Relaxed structures: P63/mmc V2AlC(0001) on P63/mmc MoSe2(0001)

4 cells of V2AlC(0001) on 3 of MoSe2(0001), with [2-1-10] along [1-100]; the film is strained by −0.5% and −0.5% in the plane and +0.3% along its normal. The learned potential PET-MAD placed the film on the substrate, for up to three pairs of terminations. DFT then relaxed up to 6 Å on each side of the interface, with the rest of the substrate held and the rest of the film rigid, and the same atoms of each slab alone.

The strained slab of P63/mmc V2AlC(0001) alone (8 Al, 8 C and 16 V atoms), relaxed in r2SCAN+rVV10:
32
Lattice="0 5.733 0 -4.9649 -2.8665 0 0 0 24" pbc="T T F"
V -4.134 -2.382 6.498
V -1.651 -0.949 6.498
V -4.134 0.484 6.498
V -1.651 1.917 6.498
C -3.306 -0.95 7.548
C -0.824 0.483 7.548
C -3.306 1.916 7.548
C -0.824 3.35 7.548
V -4.962 -0.951 8.703
V -2.48 0.482 8.703
V -4.962 1.915 8.703
V -2.48 3.349 8.703
Al -4.134 -2.385 10.872
Al -1.652 -0.951 10.872
Al -4.134 0.482 10.872
Al -1.652 1.915 10.872
V -4.962 -0.95 13.024
V -2.479 0.484 13.024
V -4.962 1.917 13.024
V -2.479 3.35 13.024
C -3.307 -0.949 14.163
C -0.824 0.484 14.163
C -3.307 1.918 14.163
C -0.824 3.351 14.163
V -4.134 -2.384 15.29
V -1.651 -0.95 15.29
V -4.134 0.483 15.29
V -1.651 1.916 15.29
Al -4.957 -0.948 17.498
Al -2.474 0.485 17.498
Al -4.957 1.918 17.498
Al -2.474 3.351 17.498
